Relaxed structures: NiAl(110) on NaCl(001) (rock salt structure)

The metal film is strained to fit the substrate, and the learned potential PET-MAD placed it. DFT then relaxed the substrate's upper half and the film's two nearest planes, with the rest of the film rigid.

The substrate's slab alone (9 Cl and 9 Na atoms), relaxed in r2SCAN+rVV10:
18
Lattice="3.9366 3.9366 0 -7.8732 3.9366 0 0 0 26.178" pbc="T T F"
Cl 0.001 0 5.5
Cl -3.935 3.937 5.5
Cl 0.001 3.937 5.5
Na -1.966 1.969 5.595
Na -5.903 5.905 5.595
Na -1.966 5.905 5.595
Na 0 0 8.342
Cl -1.968 1.968 8.342
Cl 1.968 1.968 8.342
Na -3.937 3.937 8.342
Na 0 3.937 8.342
Cl -1.968 5.905 8.342
Na -1.956 1.976 11.089
Na -5.893 5.913 11.089
Na -1.956 5.913 11.089
Cl -7.863 3.943 11.181
Cl -3.926 3.943 11.181
Cl 0.01 3.943 11.181

The strained film alone (16 Al and 16 Ni atoms), relaxed in r2SCAN+rVV10:
32
Lattice="3.9366 3.9366 0 -7.8732 3.9366 0 0 0 26.178" pbc="T T F"
Al 0.875 1.11 13.324
Al -4.045 2.094 13.324
Al 2.844 3.078 13.324
Al -2.077 4.062 13.324
Ni -1.585 1.602 13.493
Ni 0.383 3.57 13.493
Ni -4.537 4.554 13.493
Ni -2.569 6.522 13.493
Ni -0.109 0.125 15.446
Ni 1.859 2.094 15.446
Al -0.601 2.586 15.426
Ni -3.061 3.078 15.446
Al -5.522 3.57 15.426
Al 1.367 4.554 15.426
Ni -1.093 5.046 15.446
Al -3.554 5.538 15.426
Al 0.875 1.109 17.46
Ni -1.585 1.601 17.46
Al -4.045 2.093 17.46
Al 2.844 3.077 17.46
Ni 0.383 3.57 17.46
Al -2.077 4.062 17.46
Ni -4.537 4.554 17.46
Ni -2.569 6.522 17.46
Ni -0.109 0.125 19.481
Ni 1.86 2.093 19.481
Al -0.601 2.585 19.481
Ni -3.061 3.077 19.481
Al -5.521 3.57 19.481
Al 1.368 4.554 19.481
Ni -1.093 5.046 19.481
Al -3.553 5.538 19.481
